Relaxed surfaces of Zr3C2Bi2 (R-3m)

Miller indices refer to the conventional cell with roughly a = 3.4 Å, c = 37.7 Å. A slab's termination, or an adsorbate's site, needn't be the most stable one. Unless it was free, the lattice is the bulk crystal's, which may come from another functional.

A (0001) slab (2 Bi, 2 C and 3 Zr atoms), relaxed in r2SCAN:
7
Lattice="3.3942 0 0 -1.6971 2.9395 0 0 0 25.2024" pbc="T T F"
Bi 0 0 7.495
Zr 0 1.96 10.039
C 1.697 0.98 11.198
Zr 0 0 12.601
C 0 1.96 14.004
Zr 1.697 0.98 15.164
Bi 0 0 17.707
